Relaxed structures: amorphous Hf49Sc35La16 oxide

A learned potential made each cell by melting and quenching, and DFT then relaxed it at 0 K.

A cell of the glass, with its volume free (Hf18La6O63Sc12), relaxed in r2SCAN+rVV10:
99
Lattice="10.9042 0 0 0 10.9042 0 0 0 10.9042" pbc="T T T"
O 1.545 1.015 0.033
O 1.277 4.103 0.308
Hf 5.457 2.818 0.447
O 5.156 4.975 0.405
O 5.518 9.195 0.626
Hf 6.734 10.86 0.637
Hf 7.653 5.377 0.693
O 3.176 6.643 0.683
Sc 3.125 4.629 0.863
O 9.903 3.207 1.016
O 0.572 6.57 1.118
Hf 5.088 7.256 1.06
Sc 9.828 7.77 1.073
O 2.241 9.314 1.211
O 7.049 3.59 1.625
O 3.835 2.909 1.72
O 8.313 0.353 1.793
Sc 0.162 4.795 2.141
La 3.538 0.137 2.174
O 5.802 1.233 2.175
O 9.051 5.788 2.232
O 6.521 6.351 2.179
Hf 1.997 7.594 2.182
O 8.233 8.461 2.151
Sc 9.35 2.004 2.44
O 2.237 5.043 2.681
O 4.098 7.856 2.749
O 0.041 8.531 2.763
O 10.48 0.516 3.176
Sc 9.081 9.959 3.195
Hf 6.366 2.722 3.372
O 0.012 3.172 3.499
Sc 3.125 3.512 3.614
Hf 7.862 6.993 3.591
O 2.521 1.584 3.774
O 5.045 4.105 3.809
O 8.294 2.843 3.993
O 0.081 5.685 4.227
O 2.113 7.597 4.249
O 4.357 10.21 4.228
Hf 0.729 1.318 4.595
O 6.159 7.515 4.649
Hf 4.197 8.275 4.732
O 9.101 8.333 4.722
O 7.863 10.808 4.697
Sc 0.327 8.421 4.843
Hf 9.715 4.223 4.93
O 8.151 5.525 5.06
O 6.202 2.135 5.28
O 0.907 10.303 5.365
O 2.694 4.03 5.512
O 10.035 2.156 5.648
Hf 1.637 5.808 5.649
La 5.684 5.285 5.74
Hf 8.1 1.527 5.962
O 3.713 6.647 5.965
Sc 8.011 9.288 6.147
La 5.063 0.382 6.225
O 1.375 1.69 6.526
O 10.895 4.6 6.549
O 0.862 7.417 6.562
O 3.254 9.265 6.573
O 6.132 9.377 6.785
O 8.958 10.833 7.027
O 8.523 3.399 7.086
Hf 1.936 10.721 7.191
Sc 2.962 3.506 7.45
Sc 10.763 2.799 7.476
O 4.831 4.198 7.551
O 3.545 1.406 7.653
O 6.96 1.423 7.703
O 2.195 5.428 7.8
O 6.618 6.191 7.797
Sc 2.835 7.512 7.764
O 8.613 8.361 7.981
La 8.761 5.843 8.076
O 0.463 10.28 8.387
O 1.515 2.708 8.868
La 6.197 8.534 8.928
Hf 9.411 10.043 8.906
Hf 8.007 2.506 8.979
O 4.354 6.991 9.014
O 2.921 10.36 9.091
O 10.03 3.836 9.169
Hf 5.349 5.256 9.178
O 9.675 1.332 9.33
O 1.652 7.848 9.334
Hf 3.136 1.377 9.68
O 7.186 4.261 9.726
La 0.744 5.858 9.704
O 4.052 3.337 9.854
O 7.644 10.128 9.924
Sc 1.401 9.591 10.253
Hf 0.187 2.497 10.456
O 9.23 6.26 10.461
O 6.591 6.791 10.492
O 7.009 1.738 10.561
O 10.291 9.178 10.591
O 4.651 0.871 10.889

A cell of the glass, with its volume free (Hf18La6O66Sc14), relaxed in r2SCAN+rVV10:
104
Lattice="11.1504 0 0 0 11.1504 0 0 0 11.1504" pbc="T T T"
O 8.873 0.219 0.04
Hf 7.074 5.712 0.017
Hf 3.615 6.277 0.223
O 3.751 1.68 0.293
O 0.991 4.461 0.293
Hf 10.175 5.131 0.337
Hf 8.705 9.407 0.391
Hf 5.875 8.65 0.84
Sc 2.161 0.574 1.005
Hf 0.826 7.715 1.121
O 2.171 9.478 1.147
Hf 4.893 2.965 1.169
O 5.579 6.526 1.187
O 6.855 2.063 1.336
O 10.389 9.022 1.337
O 8.437 5.603 1.453
La 10.023 1.697 1.557
O 3.831 4.582 1.558
O 2.621 6.785 1.909
O 10.966 6.217 2.022
O 7.462 9.298 2.023
O 1.284 2.038 2.348
O 10.208 3.922 2.289
La 1.439 4.346 2.583
O 4.839 8.746 2.624
O 3.1 0.19 2.884
O 11.001 11.053 2.88
O 4.978 2.677 3.232
O 1.059 8.204 3.194
Hf 2.868 9.25 3.192
Hf 7.111 2.252 3.384
Hf 9.397 5.568 3.389
O 8.743 1.164 3.545
La 4.621 6.212 3.454
Sc 10.5 9.213 3.496
O 6.174 0.478 3.773
O 7.878 4.142 3.78
O 9.186 7.594 3.761
Hf 1.154 0.865 4.02
La 6.615 9.544 4.289
Hf 4.318 0.885 4.429
O 2.861 5.128 4.385
O 11.068 5.457 4.692
O 3.222 7.804 4.678
O 1.749 10.25 4.706
O 2.58 2.084 4.917
Sc 1.428 6.88 4.938
O 8.993 9.857 4.911
O 4.411 10.189 5.105
O 5.559 4.734 5.182
O 10.948 1.445 5.441
Hf 9.027 0.652 5.548
O 8.448 6.028 5.498
O 7.603 2.289 5.58
Hf 3.707 3.749 5.616
O 0.061 8.27 5.581
Hf 7.472 4.341 5.837
Hf 9.304 7.86 5.882
O 4.793 1.982 6.131
O 1.633 3.938 6.509
O 7.164 11.128 6.506
La 2.563 9.354 6.702
Sc 10.956 5.122 6.779
O 9.378 3.942 6.943
Sc 1.046 2.09 7
O 1.612 6.565 7.137
O 7.819 8.392 7.231
Sc 6.402 1.695 7.327
O 9.695 10.897 7.313
O 4.143 4.504 7.361
O 1.986 0.421 7.478
O 9.958 6.855 7.658
O 6.96 3.69 7.806
Sc 8.025 10.229 8.064
Sc 2.383 4.841 8.232
O 10.761 2.17 8.455
O 3.888 10.03 8.518
O 2.327 2.659 8.807
Hf 8.978 3.263 8.805
O 0.384 4.878 8.827
O 1.165 9.014 8.759
Hf 3.432 0.858 8.948
O 7.999 1.454 8.88
Sc 5.418 4.562 8.905
Sc 0.463 7.127 8.941
Sc 8.318 7.242 8.935
O 5.376 1.444 9.084
O 6.438 6.205 9.203
La 11.02 10.953 9.28
O 9.129 9.192 9.499
O 3.638 5.092 9.801
O 8.685 5.23 9.856
Sc 0.739 3.027 10.069
Sc 2.823 9.141 10.063
O 2.311 11.046 10.243
O 1.965 7.23 10.521
Sc 6.973 0.961 10.644
O 9.823 3.209 10.691
O 10.572 6.996 10.693
O 4.382 8.106 10.768
O 6.483 10.23 10.805
O 5.988 4.001 10.873
O 7.533 7.743 10.963
O 0.526 1.281 11.077

A cell of the glass, with its volume free (Hf18La6O63Sc12), relaxed in r2SCAN+rVV10:
99
Lattice="10.8314 0 0 0 10.8314 0 0 0 10.8314" pbc="T T T"
La 9.572 4.091 0.133
Hf 6.43 2.659 0.181
O 2.242 1.206 0.29
Hf 4.638 7.831 0.282
O 2.394 4.241 0.723
O 9.251 0.468 1.016
Sc 7.67 7.577 1.004
O 7.486 9.589 0.976
Hf 0.395 0.745 1.241
O 0.362 5.623 1.273
O 1.645 9.82 1.334
O 0.135 2.731 1.435
O 4.719 2.248 1.546
O 5.754 6.718 1.512
O 2.89 7.087 1.498
O 7.49 3.379 1.673
O 8.528 5.822 1.787
O 9.735 8.297 1.779
La 5.65 10.755 1.91
O 4.349 8.947 2.137
Hf 1.363 4.054 2.532
Hf 10.259 6.698 2.737
Hf 8.803 9.897 2.661
Hf 2.443 8.778 2.798
Sc 4.369 6.255 2.873
O 10.649 0.031 3.092
O 7.394 8.404 3.113
O 3.251 4.566 3.207
Hf 7.653 4.56 3.322
O 7.596 0.457 3.49
Sc 4.686 3.162 3.521
O 1.448 2.375 3.637
O 9.512 3.883 3.626
O 0.787 7.978 3.844
O 5.702 5.119 3.906
O 0.755 5.399 3.943
O 4.89 0.086 4.06
O 6.57 2.761 4.142
O 3.456 7.422 4.201
O 8.974 6.461 4.285
La 9.677 1.749 4.401
O 2.316 10.102 4.458
O 9.339 9.459 4.918
Sc 2.219 1.347 5.024
Sc 7.746 7.974 4.98
Hf 6.287 0.984 5.138
O 4.049 2.302 5.233
Sc 9.938 4.976 5.349
Sc 2.07 6.377 5.335
Hf 0.54 9.419 5.397
La 4.457 9.128 5.617
O 7.783 4.683 5.655
O 6.81 9.798 5.744
O 0.449 0.605 5.876
O 6.046 7.287 5.913
Sc 5.857 5.286 6.041
O 8.093 1.239 6.137
O 10.237 3.282 6.424
O 0.544 5.725 6.525
O 1.868 8.137 6.464
O 1.927 2.434 6.846
O 3.576 5.902 6.813
Hf 8.521 10.166 6.916
O 5.087 0.587 6.98
O 8.388 7.956 7.08
O 5.38 3.592 7.261
O 10.528 9.576 7.322
Hf 3.909 2.246 7.429
La 8.173 3.279 7.603
Hf 0.869 4.1 7.898
Hf 6.582 7.771 8.049
O 4.668 8.607 7.956
Hf 0.415 0.874 8.057
O 6.406 5.781 8.055
Sc 2.911 7.361 8.117
O 2.313 0.163 8.317
O 9.153 0.669 8.414
La 10.375 7.353 8.448
O 7.202 9.823 8.492
O 9.804 4.92 8.673
O 2.995 3.636 8.809
Sc 4.709 4.935 8.776
O 1.422 5.805 8.94
Sc 5.392 10.685 8.96
O 0.25 2.601 9.09
O 4.564 1.657 9.355
O 1.779 8.216 9.667
O 7.803 3.288 9.795
O 3.836 6.494 9.807
O 9.018 8.382 9.983
O 0.188 10.74 10.037
O 6.362 7.737 10.09
Hf 2.202 10.115 10.132
Hf 8.6 10.351 10.156
O 6.746 0.729 10.42
O 5.103 4.038 10.474
O 4.247 9.793 10.456
Hf 3.385 2.755 10.692
Sc 1.969 6.094 10.827

A cell of the glass, with its volume free (Hf17La6O61Sc12), relaxed in r2SCAN+rVV10:
96
Lattice="10.756 0 0 0 10.756 0 0 0 10.756" pbc="T T T"
Hf 9.168 0.176 0.067
O 9.003 7.5 0.072
O 10.303 1.896 0.201
Hf 6.631 1.915 0.354
O 7.794 3.747 0.445
O 4.255 8.158 0.366
O 5.238 3.65 0.514
O 1.145 9.807 0.535
O 2.248 4.76 1.044
O 5.3 1.084 1.547
O 0.583 7.277 1.466
O 8.173 1.345 1.67
Sc 9.317 3.09 1.653
La 3.41 2.774 1.805
Hf 6.332 4.828 1.803
O 9.75 10.055 1.941
O 3.216 9.869 2.203
Sc 4.068 7.819 2.29
Hf 1.211 10.348 2.383
O 1.36 1.543 2.573
Sc 1.313 5.686 2.557
O 5.42 6.414 2.652
Sc 9.831 7.905 2.672
O 8.216 6.436 2.761
O 10.482 4.216 2.906
O 5.718 8.837 2.924
O 7.758 3.902 3.037
O 5.081 3.923 3.115
Hf 5.013 10.708 3.228
Hf 8.683 0.124 3.617
O 2.252 4.114 3.638
O 2.697 6.958 3.63
O 0.557 9.182 3.817
O 8.388 8.843 3.942
O 6.802 0.619 3.979
O 4.126 1.641 3.975
O 9.628 1.937 3.958
Hf 6.758 7.379 3.957
Hf 0.838 2.782 4.076
Hf 9.055 5.149 4.118
O 10.686 6.513 4.084
La 6.279 2.826 4.76
La 3.787 5.208 5.039
O 4.179 10.032 4.973
O 6.14 5.653 5.108
Sc 1.401 7.87 5.075
O 1.305 1.382 5.483
O 8.444 6.635 5.561
O 6.408 8.371 5.624
Sc 3.368 0.986 5.697
O 8.329 4.061 5.71
O 9.212 10.716 5.657
O 0.221 3.758 5.815
Sc 9.376 2.095 6.065
O 3.278 3.167 6.138
Sc 8.414 8.792 6.124
O 2.036 6.279 6.464
O 10.419 8.225 6.511
O 2.378 8.9 6.54
O 7.529 1.852 6.674
Sc 5.092 9.38 6.673
Hf 7.235 5.446 6.913
O 4.993 0.801 7.073
La 10.477 5.928 7.091
Hf 1.621 2.863 7.214
La 0.524 10.215 7.444
O 5.594 4.642 7.591
O 2.361 1.002 7.695
O 7.08 9.671 7.656
O 10.475 1.842 7.762
O 4.7 7.816 7.864
Hf 2.756 7.448 8.049
Hf 6.845 0.822 8.153
O 7.799 6.818 8.345
O 8.625 4.476 8.387
O 0.639 4.098 8.477
Hf 3.861 1.396 8.947
O 3.073 3.314 8.995
O 0.772 6.72 9.056
O 2.035 8.95 9.198
O 5.712 2.173 9.272
Hf 9.788 3.063 9.336
O 3.348 5.921 9.304
O 4.606 10.233 9.304
O 8.276 1.666 9.449
Sc 4.76 4.513 9.368
O 9.963 9.783 9.416
La 6.288 8.37 9.734
Sc 1.642 5.048 9.969
Hf 8.384 5.757 10.113
Sc 0.179 8.171 10.371
O 7.156 10.576 10.437
O 3.017 1.059 10.708
O 10.105 4.618 10.705
O 6.469 5.972 10.702
Hf 3.145 9.779 10.688

A cell of the glass, with its volume free (Hf18La6O66Sc14), relaxed in r2SCAN+rVV10:
104
Lattice="11.0948 0 0 0 11.0948 0 0 0 11.0948" pbc="T T T"
O 5.823 3.861 0.065
O 4.163 10.128 0.206
Sc 2.544 0.38 0.26
O 3.631 5.047 0.349
O 4.871 7.484 0.297
Sc 8.396 2.223 0.377
O 10.403 3.007 0.641
O 1.071 5.099 0.594
Sc 6.062 9.225 0.736
O 3.477 2.07 0.924
Sc 5.625 5.59 0.952
La 0.047 7.419 1.059
O 7.891 8.352 1.252
Hf 8.92 10.339 1.292
Hf 3.422 8.442 1.403
O 0.948 0.696 1.515
O 1.81 9.557 1.537
La 5.531 1.963 1.919
O 6.982 10.709 1.897
O 7.615 2.989 2.095
Hf 2.516 4.756 2.11
Hf 0.069 2.289 2.326
O 9.408 1.013 2.42
O 2.735 6.831 2.358
O 10.165 9.326 2.489
O 9.761 6.428 2.645
O 4.999 8.957 2.598
O 4.5 4.27 2.693
O 6.57 6.059 2.767
O 1.852 3.029 2.884
Hf 0.686 10.313 2.987
Hf 8.028 7.36 3.091
O 4.288 0.4 3.596
O 10.15 3.604 3.58
O 1.256 5.381 3.689
Hf 6.021 10.356 3.719
Hf 8.417 2.53 3.891
O 0.572 0.946 4.12
O 1.504 8.896 4.12
O 7.486 8.984 4.111
O 6.844 1.202 4.157
Hf 5.595 4.925 4.292
Hf 10.444 5.555 4.333
Sc 2.309 6.991 4.387
La 2.826 1.717 4.664
O 7.465 4.087 4.738
O 4.144 6.29 4.652
O 8.754 6.771 4.981
O 4.924 3.281 5.521
O 0.53 6.84 5.641
O 10.235 9.763 5.676
O 9.19 1.809 5.762
O 6.261 6.18 5.836
O 5.888 10.38 5.76
Sc 10.73 0.546 5.913
Sc 6.193 1.409 6.117
O 9.912 4.679 6.084
O 2.942 8.14 6.188
Hf 0.827 8.798 6.18
O 1.808 10.742 6.277
Hf 8.039 5.375 6.468
La 7.765 8.792 6.5
O 3.097 5.052 6.633
Sc 4.041 9.861 6.572
Hf 4.394 6.63 6.725
O 4.323 1.096 6.87
O 2.075 2.461 6.893
La 0.85 4.619 7.222
Hf 3.914 3.32 7.376
O 5.402 8.349 7.405
O 7.629 3.763 7.545
O 7.325 0.958 7.703
Sc 8.975 2.294 7.799
O 10.673 0.711 7.932
O 8.153 6.744 7.999
Sc 2.052 0.688 8.134
O 0.579 8.85 8.178
O 5.348 5.572 8.257
O 3.492 10.146 8.405
O 8.949 9.208 8.48
O 10.578 3.367 8.622
O 5.295 2.868 8.78
O 3.367 7.138 8.769
O 2.827 4.106 9.045
La 5.581 0.374 9.225
O 0.59 5.747 9.188
Sc 6.695 4.366 9.33
Sc 5.417 7.374 9.338
Sc 2.242 8.867 9.254
Hf 10.361 10.343 9.333
O 3.208 1.405 9.577
Hf 8.416 7.678 9.878
O 6.674 8.964 9.924
O 1.268 10.67 9.864
Hf 2.376 5.827 10.042
O 8.476 3.624 10.08
Hf 10.392 4.443 10.311
Sc 4.003 3.157 10.426
O 6.858 6.254 10.37
O 9.28 0.385 10.722
O 9.602 6.273 10.724
O 2.098 7.712 10.917
O 9.894 8.99 10.881
O 6.58 1.288 11.011
